Relaxed structures: amorphous SiO2/HfO2 with an oxide layer of 75% Te and 25% B

Each slab has the added oxide between SiO2 below and HfO2 above. Learned potentials melted, quenched and relaxed it. DFT then relaxed only its middle, for up to 12 steps.

A slab (B2Hf24O111Si24Te6), relaxed in r2SCAN:
167
Lattice="10.5 0 0 0 10.5 0 0 0 30" pbc="T T F"
O 7.074 5.351 5.389
O 8.519 3.264 5.46
O 4.987 6.878 5.549
O 9.658 9.838 5.58
O 0.181 1.954 5.728
O 0.359 4.674 5.741
O 5.812 2.971 5.827
O 2.232 6.563 5.819
O 10.15 7.222 5.752
O 7.643 7.976 5.83
O 3.707 4.437 5.864
Si 6.57 6.749 6.039
Si 7.146 3.866 6.058
Si 9.993 3.36 6.152
Si 3.713 6.039 6.212
Si 0.732 6.16 6.32
Si 9.18 8.419 6.256
Si 0.029 0.477 6.38
O 3.584 1.677 6.472
Si 4.358 3.107 6.561
O 1.559 10.446 6.588
Si 2.772 0.63 7.431
O 6.54 6.491 7.628
O 7.267 3.893 7.682
O 9.779 0.637 7.824
O 9.819 3.483 7.763
O 3.912 6.239 7.816
O 9.44 8.628 7.875
O 0.684 6.24 7.95
O 3.672 9.899 8.032
O 4.418 3.445 8.131
Si 8.556 4.02 8.637
Si 5.299 6.483 8.64
O 2.139 1.494 8.659
Si 9.726 9.904 8.901
O 8.817 5.601 8.96
O 5.3 7.995 9.19
Si 10.292 6.207 9.298
Si 4.17 9.132 9.374
Si 4.454 3.95 9.645
O 5.427 5.273 9.717
O 0.606 10.201 9.805
O 8.45 9.997 9.893
O 8.341 3.108 9.951
Si 1.383 1.154 10.057
O 10.28 7.621 10.135
O 2.987 8.342 10.175
O 3.034 4.429 10.31
O 4.857 10.228 10.337
O 0.361 5.138 10.375
O 0.223 2.178 10.489
O 4.882 2.654 10.525
Si 9.287 2.533 11.14
O 2.55 1.328 11.199
Si 8.303 10.146 11.51
Si 3.919 2.098 11.73
Si 2.997 7.902 11.752
Si 10.403 7.882 11.767
O 8.656 1.21 11.851
Si 2.887 4.771 11.914
Si 5.184 10.049 11.923
Si -0.001 5.012 11.966
O 3.381 6.336 12.05
O 6.797 9.806 12.046
O 9.499 3.754 12.203
O 1.45 8.177 12.213
O 9.38 9.089 12.156
O 9.938 6.464 12.439
O 4.183 8.834 12.437
O 4.739 0.976 12.585
O 3.637 3.469 12.601
O 1.435 4.695 12.614
O 8.226 6.199 15.05
Te 7.196 7.982 15.144
O 5.747 9.559 15.083
O 9.772 0.33 15.445
Te 8.704 1.949 15.48
Te 4.001 9.84 15.755
O 7.026 4.295 15.897
O 9.847 3.324 15.981
B 7.851 5.419 16.105
O 5.943 6.981 16.074
O 0.288 8.793 16.152
B 0.18 10.15 16.298
O 3.612 8.224 16.581
O 8.124 8.464 16.698
O 7.698 1.748 17.02
Te 5.771 3.495 17.116
O 0.614 5.854 17.064
O 0.895 0.344 17.212
O 4.488 0.346 17.228
O 4.668 4.985 17.312
O 8.319 5.737 17.336
Hf 9.822 7.494 17.33
Te 0.777 4.052 17.516
Hf 4.782 7.021 17.755
O 6.638 3.756 18.788
O 5.496 8.722 18.766
O 10.031 9.037 18.775
O 9.902 3.983 18.905
O 2.288 4.096 18.858
O 2.734 1.304 19.091
O 3.146 6.805 19.093
O 2.683 9.359 19.07
Hf 1.015 0.029 19.208
O 6.309 6.413 19.171
O 9.632 6.646 19.245
Te 7.99 0.31 19.273
O 6.146 1.208 19.278
O 9.732 1.284 19.322
Hf 4.399 10.483 19.276
Hf 8.043 5.358 19.403
Hf 2.778 5.318 20.386
O 7.901 9.155 20.525
O 4.32 3.852 20.637
Hf 6.11 7.842 20.613
Hf 9.707 8.041 20.634
Hf 2.718 2.466 20.656
Hf 6.145 2.757 20.66
Hf 9.931 2.861 20.701
Hf 2.733 8.194 20.705
O 8.049 3.861 20.822
O 0.906 9.167 20.893
O 7.913 1.319 21.012
O 4.516 9.2 20.969
O 0.997 1.319 21.079
O 4.478 1.352 21.112
O 1.188 3.859 21.056
O 1.309 6.586 21.108
O 7.965 6.646 21.133
O 4.387 6.588 21.206
O 2.755 2.512 22.782
O 6.26 2.509 22.782
O 9.757 2.512 22.785
O 2.754 7.763 22.784
O 6.259 7.759 22.779
O 9.76 7.76 22.779
O 2.758 5.233 22.979
O 6.258 5.231 22.972
O 9.759 5.232 22.981
O 2.757 10.484 22.981
O 6.259 10.481 22.975
O 9.757 10.483 22.976
Hf 1.006 1.099 23.268
Hf 4.509 1.096 23.264
Hf 8.008 1.098 23.266
Hf 1.008 6.348 23.267
Hf 4.508 6.347 23.263
Hf 8.009 6.346 23.262
Hf 2.758 3.76 24.368
Hf 6.258 3.761 24.365
Hf 9.757 3.76 24.371
Hf 2.757 9.011 24.369
Hf 6.258 9.009 24.365
Hf 9.757 9.01 24.365
O 1.008 2.466 24.742
O 4.507 2.464 24.737
O 8.008 2.466 24.741
O 1.006 7.715 24.742
O 4.51 7.713 24.738
O 8.009 7.715 24.735
O 1.008 4.909 24.795
O 4.509 4.906 24.79
O 8.004 4.908 24.792
O 1.005 10.158 24.793
O 4.509 10.155 24.791
O 8.007 10.157 24.792

A slab (B2Hf24O111Si24Te6), relaxed in r2SCAN:
167
Lattice="10.5 0 0 0 10.5 0 0 0 30" pbc="T T F"
O 1.726 0.815 5.405
O 8.563 4.352 5.459
O 8.873 7.211 5.538
O 9.904 9.843 5.527
O 4.494 1.259 5.604
O 7.326 1.817 5.729
O 9.898 2.016 5.763
O 2.766 3.223 5.787
O 5.592 3.574 6.011
Si 0.227 0.651 6.067
Si 2.967 1.622 6.098
Si 8.563 2.838 6.145
Si 8.208 5.837 6.115
O 6.58 5.995 6.068
Si 5.797 2.002 6.272
O 1.761 5.754 6.291
Si 9.53 8.482 6.354
Si 2.728 4.519 6.74
Si 5.654 4.928 6.876
O 0.451 7.987 6.908
O 4.114 5.325 7.002
Si 1.43 6.865 7.442
O 8.553 8.902 7.567
O 0.432 0.506 7.683
O 2.876 1.287 7.692
O 8.64 5.703 7.686
O 5.712 1.647 7.843
O 8.455 3.114 7.758
O 2.737 7.598 8.072
O 2.188 3.916 8.155
O 6.353 4.644 8.322
Si 7.969 4.474 8.533
Si 1.719 0.686 8.667
O 0.811 6.047 8.694
Si 3.918 6.898 8.917
O 5.378 7.277 8.865
O 6.681 10.021 8.985
Si 8.082 9.222 9.065
Si 5.936 0.911 9.251
Si 1.821 4.959 9.358
O 2.29 9.849 9.386
O 3.215 5.722 9.787
O 4.55 0.506 9.946
O 7.85 7.862 9.939
O 9.163 10.098 9.901
O 1.26 1.58 9.956
O 8.457 4.481 10.053
O 6.688 1.887 10.3
Si 3.41 10.069 10.541
O 1.142 4.246 10.575
O 3.849 8.61 11.061
Si 1.339 1.168 11.545
Si 7.647 7.705 11.534
Si 9.257 10.245 11.521
Si 8.394 4.654 11.664
O 2.788 0.458 11.764
Si 7.157 1.936 11.864
O 0.297 10.489 11.932
O 8.559 1.13 11.967
O 8.02 6.194 12.015
Si 0.873 4.061 12.146
O 6.16 7.947 12.112
O 7.364 3.521 12.228
O 8.637 8.87 12.166
O 9.814 4.374 12.385
O 1.201 2.498 12.455
Si 4.609 8.203 12.462
O 6.173 1.145 12.847
O 1.79 5.125 12.923
O 3.87 6.867 12.99
O 4.477 9.428 13.503
Si 2.998 5.757 13.791
Te 4.602 0.815 14.027
O 3.95 4.482 14.112
B 4.96 4.146 14.943
O 8.227 9.421 15.027
O 2.727 0.707 15.062
O 2.368 6.419 15.107
O 5.224 2.878 15.34
O 5.827 5.089 15.514
O 5.508 0.149 15.555
O 7.872 1.979 15.561
Te 8.646 7.701 15.601
O 0.198 0.157 15.775
O 0.944 2.822 16.054
Hf 8.765 0.473 16.262
O 6.917 7.613 16.419
Te 1.637 1.106 16.484
Hf 6.897 3.395 16.586
O 4.331 7.978 16.649
O 8.573 4.431 16.656
O 0.622 5.552 16.988
Te 2.014 6.801 16.998
Hf 5.658 9.381 17.027
Hf 5.393 6.297 17.143
O 9.553 8.244 17.117
Hf 10.264 3.764 17.396
O 3.454 5.493 17.442
O 9.563 1.73 17.801
O 7.527 10.313 17.822
O 6.065 4.715 18.18
O 6.799 2.392 18.349
O 4.735 10.361 18.469
O 5.823 7.524 18.756
O 1.259 3.607 18.936
O 1.999 6.556 19.132
Te 8.285 8.329 19.177
Hf 8.233 1.3 19.336
Hf 3.055 4.669 19.409
O 2.201 10.316 19.369
O 9.009 3.706 19.483
O 4.137 2.997 19.604
O 9.603 7.126 19.672
O 9.304 9.85 19.755
Hf 6.002 3.532 19.937
Te 3.911 0.069 20.122
O 4.684 5.44 20.388
B 8.695 4.648 20.469
O 9.8 1.543 20.67
Hf 0.391 3.226 20.714
Hf 0.728 6.71 20.666
Hf 5.421 7.284 20.672
O 4.13 8.76 20.721
Hf 0.642 10.448 20.687
O 7.015 1.889 20.84
O 7.423 4.943 20.883
O 7.247 8.296 20.925
O 1.903 4.947 21.115
O 9.833 5.056 21.126
O 1.31 8.566 21.143
O 1.753 1.642 21.161
O 0.635 3.345 22.755
O 5.885 3.346 22.761
O 0.633 6.847 22.756
O 5.883 6.848 22.761
O 0.632 10.345 22.756
O 5.881 10.346 22.762
O 3.164 3.346 22.954
O 8.412 3.347 22.958
O 3.162 6.846 22.955
O 8.41 6.849 22.959
O 3.16 10.347 22.956
O 8.41 10.347 22.959
Hf 2.05 1.597 23.239
Hf 7.299 1.598 23.247
Hf 2.051 5.095 23.24
Hf 7.3 5.097 23.245
Hf 2.049 8.596 23.24
Hf 7.297 8.598 23.248
Hf 4.635 3.345 24.345
Hf 9.888 3.346 24.343
Hf 4.633 6.845 24.345
Hf 9.886 6.847 24.343
Hf 4.633 10.346 24.346
Hf 9.886 10.346 24.343
O 0.681 1.597 24.71
O 5.93 1.596 24.718
O 0.682 5.094 24.71
O 5.93 5.096 24.715
O 0.681 8.597 24.713
O 5.929 8.596 24.72
O 3.488 1.597 24.768
O 8.741 1.597 24.771
O 3.489 5.096 24.769
O 8.742 5.099 24.77
O 3.488 8.596 24.767
O 8.741 8.598 24.772

A slab (B2Hf24O111Si24Te6), relaxed in r2SCAN:
167
Lattice="10.5 0 0 0 10.5 0 0 0 29" pbc="T T F"
O 9.453 1.031 5.014
O 2.692 1.472 5.026
O 0.976 9.902 5.006
O 3.265 4.152 5.248
O 9.105 8.671 5.212
O 3.424 9.337 5.199
O 4.354 6.725 5.272
O 8.498 3.562 5.395
Si 9.963 10.041 5.525
O 0.69 3.065 5.644
Si 2.359 10.477 5.621
O 5.934 4.643 5.684
O 8.193 6.123 5.739
Si 9.647 2.476 5.808
Si 2.338 2.895 5.776
Si 4.397 5.188 5.887
Si 4.208 8.184 6.019
Si 7.524 4.675 6.123
Si 8.807 7.499 6.345
O 5.645 8.907 6.297
O 9.979 10.101 7.147
O 10.143 7.243 7.209
O 2.252 0.192 7.253
O 2.799 2.696 7.333
O 9.347 2.107 7.372
O 3.351 7.867 7.372
O 7.481 0.161 7.499
O 3.961 5.355 7.455
O 7.769 8.031 7.452
Si 6.704 9.219 7.482
O 7.533 4.379 7.71
Si 9.003 0.622 7.929
Si 2.952 1.328 8.197
Si 3.072 6.487 8.207
O 1.5 6.109 8.341
O 4.458 0.77 8.461
Si 10.446 6.472 8.573
O 9.549 5.216 8.875
O 5.932 9.159 8.9
Si 8.085 4.43 9.303
O 9.114 0.596 9.522
O 2.223 1.778 9.603
O 3.8 6.67 9.623
Si 4.998 10.234 9.636
O 10.35 7.611 9.748
O 6.645 3.569 9.819
O 8.966 3.214 10.098
O 7.643 5.762 10.34
O 4.241 3.049 10.421
O 3.889 9.264 10.396
Si 9.136 1.741 10.672
Si 2.686 2.907 10.679
O 2.156 4.5 10.723
Si 4.21 7.711 10.752
O 5.771 0.453 10.854
Si 5.632 3.572 11.012
O 5.763 7.565 11.201
Si 0.069 7.779 11.299
O 0.087 1.645 11.353
Si 6.609 6.192 11.47
O 0.98 9.086 11.576
O 5.454 5.048 11.705
O 8.091 1.217 11.835
O 0.688 6.364 11.902
O 3.293 7.138 12.003
Si 6.515 1.108 12.128
O 2.377 2.431 12.202
O 9.24 7.959 12.185
O 5.94 2.611 12.312
Te 2.299 5.559 12.337
Si 0.969 1.743 12.67
B 1.361 9.491 12.821
O 7.295 6.422 12.95
O 1.387 0.277 13.219
Si 8.554 7.315 13.486
O 6.15 0.378 13.575
O 1.706 8.515 13.723
O 0.216 2.562 13.814
O 7.966 8.625 14.306
O 9.513 6.431 14.454
Te 6.095 8.975 14.496
O 3.52 6.326 14.811
O 3.908 9.994 14.957
Te 5.05 5.466 15.318
Hf 5.104 1.352 15.539
Te 2.492 8.839 15.463
Te 10.123 1.785 15.624
O 3.366 2.257 15.685
O 6.136 7.026 15.817
O 6.173 2.931 15.874
O 9.058 3.353 15.857
Te 8.657 5.229 15.895
O 1.255 10.136 16.009
O 6.373 10.09 15.972
O 1.149 2.733 16.186
B 2.321 2.098 16.527
O 9.936 5.659 17.142
O 4.947 5.176 17.221
O 5.009 1.235 17.537
O 10.064 1.145 17.56
O 2.365 1.346 17.695
O 7.492 4.933 17.764
O 2.17 5.263 17.801
Hf 6.322 3.109 17.924
O 7.51 8.423 17.907
O 2.259 8.451 17.945
O 4.999 8.5 17.871
O 10.273 8.478 17.879
O 7.463 1.432 17.98
Hf 6.172 6.825 18.132
Hf 0.968 6.775 18.235
Hf 6.267 10.134 18.224
Hf 0.904 10.171 18.17
O 4.709 3.274 19.086
O 9.924 3.292 19.323
Hf 3.364 4.901 19.296
Hf 3.551 1.53 19.367
Hf 8.955 1.55 19.358
Hf 8.843 4.895 19.431
Hf 3.646 8.477 19.412
Hf 8.878 8.459 19.392
O 4.683 6.588 19.462
O 9.994 6.595 19.615
O 4.755 10.292 19.619
O 10 10.265 19.66
O 7.406 3.269 19.796
O 7.423 6.693 19.795
O 7.482 10.132 19.849
O 2.222 10.277 19.79
O 2.354 3.177 19.891
O 2.188 6.756 19.887
O 3.367 1.467 21.495
O 8.617 1.466 21.496
O 3.366 4.961 21.493
O 8.616 4.963 21.498
O 3.365 8.466 21.49
O 8.614 8.464 21.495
O 0.839 1.47 21.691
O 6.088 1.462 21.684
O 0.837 4.965 21.689
O 6.088 4.959 21.689
O 0.837 8.466 21.691
O 6.087 8.46 21.687
Hf 1.956 3.217 21.979
Hf 7.206 3.211 21.977
Hf 1.951 6.715 21.974
Hf 7.202 6.711 21.978
Hf 1.953 10.217 21.977
Hf 7.204 10.212 21.977
Hf 4.621 1.461 23.078
Hf 9.869 1.466 23.082
Hf 4.617 4.958 23.078
Hf 9.869 4.963 23.082
Hf 4.615 8.46 23.076
Hf 9.866 8.464 23.081
O 3.321 6.716 23.446
O 3.323 10.212 23.45
O 0.517 3.217 23.507
O 3.325 3.215 23.454
O 5.768 3.207 23.503
O 8.575 3.215 23.454
O 0.513 6.713 23.503
O 5.762 6.709 23.502
O 8.571 6.717 23.453
O 0.514 10.216 23.502
O 5.765 10.211 23.5
O 8.572 10.215 23.453

A slab (B2Hf24O111Si24Te6), relaxed in r2SCAN:
167
Lattice="10.5 0 0 0 10.5 0 0 0 30" pbc="T T F"
O 9.097 1.572 5.385
O 8.231 4.339 5.473
O 7.171 6.848 5.475
O 8.261 9.441 5.53
O 0.413 10.182 5.774
Si 9.341 0.075 6.036
O 5.529 4.785 6.145
O 3.192 10.084 6.125
Si 8.939 3.014 6.176
Si 7.1 5.345 6.155
Si 7.196 8.347 6.162
O 5.653 8.899 6.18
O 5.599 0.946 6.359
O 2.897 3.779 6.598
O 10.487 3.394 6.687
Si 4.717 10.113 6.745
Si 1.708 10.411 6.757
O 1.726 1.472 7.196
O 7.702 2.66 7.2
Si 4.393 4.19 7.203
Si 1.526 3.075 7.261
Si 6.295 1.896 7.497
O 9.164 0.213 7.653
O 7.541 5.536 7.714
O 7.702 8.119 7.692
O 5.116 2.912 7.899
O 1.435 9.415 8.014
O 4.138 5.215 8.436
O 4.487 10.1 8.354
O 6.744 0.899 8.688
Si 7.386 6.855 8.658
O 1.603 3.578 8.794
Si 8.28 0.438 8.974
O 5.848 6.997 9.157
Si 1.407 9.59 9.626
O 8.973 1.696 9.697
Si 4.963 5.76 9.733
O 8.459 6.783 9.847
O 8.145 9.725 10.044
Si 4.374 10.093 9.973
O 0.691 0.463 10.157
O 0.64 8.293 10.208
O 2.902 9.475 10.235
Si 1.569 3.655 10.39
O 5.909 4.651 10.485
O 5.563 9.229 10.618
O 4.409 0.973 10.825
Si 10.122 1.525 10.806
O 3.955 6.389 10.816
O 1.629 5.189 10.866
O 2.81 2.879 11.027
O 0.253 2.985 11.004
Si 7.039 9.443 11.229
Si 8.437 6.83 11.47
Si 2.737 5.942 11.768
Si 0.673 8.025 11.8
Si 3.478 1.722 11.924
O 7.27 2.812 11.933
Si 6.753 4.341 11.867
O 7.441 8.033 11.913
O 7.998 5.371 11.963
O 9.868 7.158 12.147
O 9.405 1.187 12.218
O 7.021 0.17 12.276
O 1.999 7.261 12.344
O 0.732 9.472 12.526
O 2.396 0.692 12.588
Si 7.866 1.498 12.706
O 3.241 5.026 12.981
O 4.284 2.455 13.115
O 5.878 4.739 13.171
B 1.737 10.158 13.196
Te 4.388 4.126 14.212
O 7.844 1.702 14.284
O 1.995 9.778 14.483
O 6.476 7.981 14.771
O 9.873 4.294 14.9
Te 4.54 7.957 14.929
Te 0.773 3.124 14.998
O 2.296 4.29 15.322
O 4.554 6.088 15.349
Te 0.843 8.356 15.318
B 7.385 8.789 15.461
O 2.359 7.339 15.723
O 7.191 10.113 15.665
Si 7.415 1.236 15.81
Te 8.507 6.087 15.877
O 8.501 8.134 15.905
O 6.018 1.965 16.184
O 4.659 8.912 16.497
O 0.756 2.491 16.727
O 8.591 1.631 16.828
O 10.135 6.293 16.805
O 0.605 9.402 16.777
Hf 2.857 5.581 16.965
O 7.37 5.743 17.278
O 4.366 4.271 17.418
Hf 5.258 2.319 18.018
O 3.936 6.821 18.048
O 3.925 0.613 18.105
Hf 9.972 1.938 18.245
O 1.721 4.702 18.35
Hf 5.213 9.355 18.406
O 1.414 7.379 18.535
O 6.381 0.545 18.587
O 1.191 0.67 18.631
O 9.549 3.962 18.568
Hf 5.539 5.666 18.644
O 6.512 3.755 18.711
O 6.349 7.622 18.67
Hf 0.282 9.182 18.818
Hf 10.416 5.825 18.903
O 9.224 10.475 18.951
O 9.384 7.754 19.091
O 3.768 2.638 19.515
Te 2.731 0.919 19.766
O 3.988 8.924 19.838
O 9.046 2.148 20.112
Hf 7.989 3.877 20.124
Hf 2.745 7.403 20.068
Hf 7.681 0.596 20.175
Hf 2.544 4.145 20.174
O 3.931 5.596 20.173
Hf 7.738 7.391 20.166
O 9 5.67 20.344
O 1.467 2.365 20.54
O 6.543 5.71 20.496
O 1.294 9.026 20.547
O 1.248 5.751 20.619
O 6.883 9.237 20.617
O 6.593 2.23 20.702
O 2.524 0.475 22.265
O 7.776 0.482 22.272
O 2.527 3.979 22.267
O 7.777 3.973 22.272
O 2.526 7.477 22.27
O 7.776 7.477 22.271
O 5.248 0.478 22.461
O 10.497 0.476 22.461
O 5.249 3.976 22.465
O 10.499 3.978 22.463
O 5.25 7.476 22.466
O 10.497 7.477 22.465
Hf 1.113 2.228 22.747
Hf 6.366 2.227 22.757
Hf 1.114 5.728 22.753
Hf 6.363 5.726 22.755
Hf 1.114 9.227 22.751
Hf 6.363 9.228 22.753
Hf 3.777 0.475 23.851
Hf 9.029 0.477 23.855
Hf 3.777 3.975 23.853
Hf 9.029 3.976 23.856
Hf 3.778 7.475 23.854
Hf 9.028 7.476 23.855
O 2.483 2.228 24.221
O 7.734 2.23 24.235
O 2.483 5.727 24.228
O 7.734 5.728 24.228
O 2.483 9.231 24.226
O 7.733 9.23 24.226
O 4.924 2.224 24.279
O 10.177 2.226 24.276
O 4.925 5.725 24.279
O 10.175 5.727 24.279
O 4.924 9.226 24.276
O 10.175 9.227 24.279

A slab (B2Hf24O111Si24Te6), relaxed in r2SCAN:
167
Lattice="10.5 0 0 0 10.5 0 0 0 30" pbc="T T F"
O 8.244 7.063 5.249
O 8.393 4.509 5.259
O 7.973 9.884 5.333
O 0.347 5.81 5.47
O 7.394 2.097 5.601
O 5.726 4.216 5.734
O 3.001 4.612 5.763
Si 9.213 5.822 5.785
O 9.852 1.128 5.937
Si 7.237 3.66 6.038
Si 8.248 0.815 6.11
Si 8.273 8.459 6.09
O 0.649 3.451 6.181
Si 1.443 4.853 6.273
O 4.195 2.248 6.37
Si 4.308 3.884 6.457
O 9.821 8.393 6.527
Si 0.405 1.994 6.817
O 1.873 1.411 7.068
O 1.326 9.439 7.337
O 9.158 5.789 7.412
Si 3.43 1.327 7.458
O 7.431 8.527 7.506
O 3.8 10.243 7.562
O 7.784 0.582 7.663
O 7.485 3.846 7.65
O 1.698 5.361 7.804
Si 0.031 8.687 7.93
O 4.382 4.26 8.061
O 3.086 7.684 8.124
O 10.147 2.132 8.213
Si 2.68 9.255 8.185
Si 8.338 4.94 8.508
Si 7.905 9.722 8.544
Si 1.965 6.646 8.743
O 0.535 7.417 8.8
O 3.798 1.893 8.93
O 9.495 9.501 8.874
Si 4.278 3.35 9.419
O 9.358 4.191 9.511
O 7.591 5.93 9.571
Si 9.806 2.661 9.659
O 2.402 9.587 9.802
O 6.972 9.794 9.816
O 5.694 3.283 10.215
O 2.5 6.236 10.173
O 8.635 1.777 10.348
O 3.169 3.779 10.507
O 0.622 2.562 10.569
Si 7.645 6.18 11.193
O 7.357 7.784 11.42
Si 7.039 9.37 11.366
Si 2.009 9.536 11.393
O 0.966 0.221 11.744
Si 2.609 6.702 11.705
Si 6.014 3.609 11.783
O 1.539 7.98 11.79
Si 8.356 1.536 11.934
O 6.572 5.138 11.852
Si 0.756 1.823 11.998
O 9.028 5.996 12.033
O 5.604 9.58 11.995
Si 3.049 3.804 12.127
O 4.048 7.371 12.065
O 8.027 10.439 12.12
O 7.112 2.524 12.347
O 2.503 5.3 12.53
O 3.193 9.814 12.458
O 4.601 3.535 12.623
O 9.765 1.9 12.709
O 2.014 2.635 12.671
Si 4.427 8.808 12.747
Te 9.52 7.494 13.279
O 0.247 6.445 14.193
O 7.831 7.382 14.293
O 4.906 8.597 14.265
O 9.59 8.485 15.235
O 2.465 8.342 15.35
B 8.231 8.216 15.379
O 4.262 4.765 15.646
Te 6.218 4.862 15.565
Hf 0.812 7.337 16.018
Te 4.201 8.033 15.966
O 8.463 4.909 16.126
O 7.402 8.706 16.296
O 6.38 3.316 16.532
O 1.977 2.547 16.729
O 1.682 5.591 16.656
Te 3.138 0.996 16.815
Te 9.473 3.512 16.804
O 4.777 9.636 16.763
O 6.098 6.184 16.899
Hf 3.054 4.222 17.155
O 0.727 9.071 17.284
O 4.379 2.236 17.446
O 8.315 2.341 17.702
O 10.255 7.012 17.727
Hf 6.583 9.119 18.075
B 0.171 8.319 18.224
Hf 6.363 2.735 18.51
O 10.063 4.258 18.497
O 2.846 0.407 18.567
O 4.721 4.388 18.566
O 2.534 7.173 18.662
O 5.974 0.614 18.91
Hf 5.992 6.088 18.931
O 7.523 7.35 18.894
O 5.08 8.017 18.934
O 2.228 4.373 19.128
O 8.156 9.702 19.132
Hf 0.956 6.01 19.176
O 7.236 4.535 19.275
Te 1.011 1.612 19.644
O 0.106 8.293 19.58
O 7.836 2.29 20.183
Hf 4.156 0.578 20.323
Hf 8.955 4.022 20.313
Hf 3.47 7.709 20.34
Hf 3.766 4.112 20.435
Hf 8.755 7.904 20.407
O 2.66 2.115 20.542
O 9.797 5.914 20.5
O 0.511 0.154 20.636
Hf 7.423 0.404 20.593
O 5.164 2.624 20.582
O 4.797 5.99 20.638
O 3.045 9.565 20.732
O 0.173 2.859 20.815
O 1.931 6.48 21.047
O 5.677 9.92 21.133
O 8.473 9.558 21.574
O 7.445 7 21.858
O 9.889 7.905 22.2
O 9.178 3.961 22.327
O 4.094 4.402 22.447
Hf 0.019 9.932 22.521
O 4.112 1.023 22.606
O 6.725 1.021 22.556
O 9.432 1.125 22.584
O 6.622 4.467 22.565
O 4.162 7.872 22.571
O 1.34 4.495 22.789
Hf 0.671 6.491 22.772
Hf 5.602 2.749 22.942
Hf 0.27 2.693 23.049
Hf 5.708 6.282 22.972
O 1.412 0.836 23.114
O 1.434 8.44 23.319
Hf 5.509 9.961 23.285
Hf 8.283 7.704 23.644
O 6.307 8.23 23.774
Hf 8.194 4.396 23.968
O 9.587 6.128 23.98
Hf 8.062 1.082 24.12
Hf 2.888 4.498 24.092
O 9.022 9.603 24.083
Hf 3.128 7.844 24.229
Hf 2.987 1.218 24.253
O 4.235 2.819 24.483
O 6.956 2.834 24.45
O 4.313 6.11 24.491
O 7.157 6.069 24.47
O 1.858 6.253 24.533
O 9.431 2.752 24.602
O 1.757 2.828 24.654
O 3.689 9.799 24.677
O 6.446 0.139 24.86
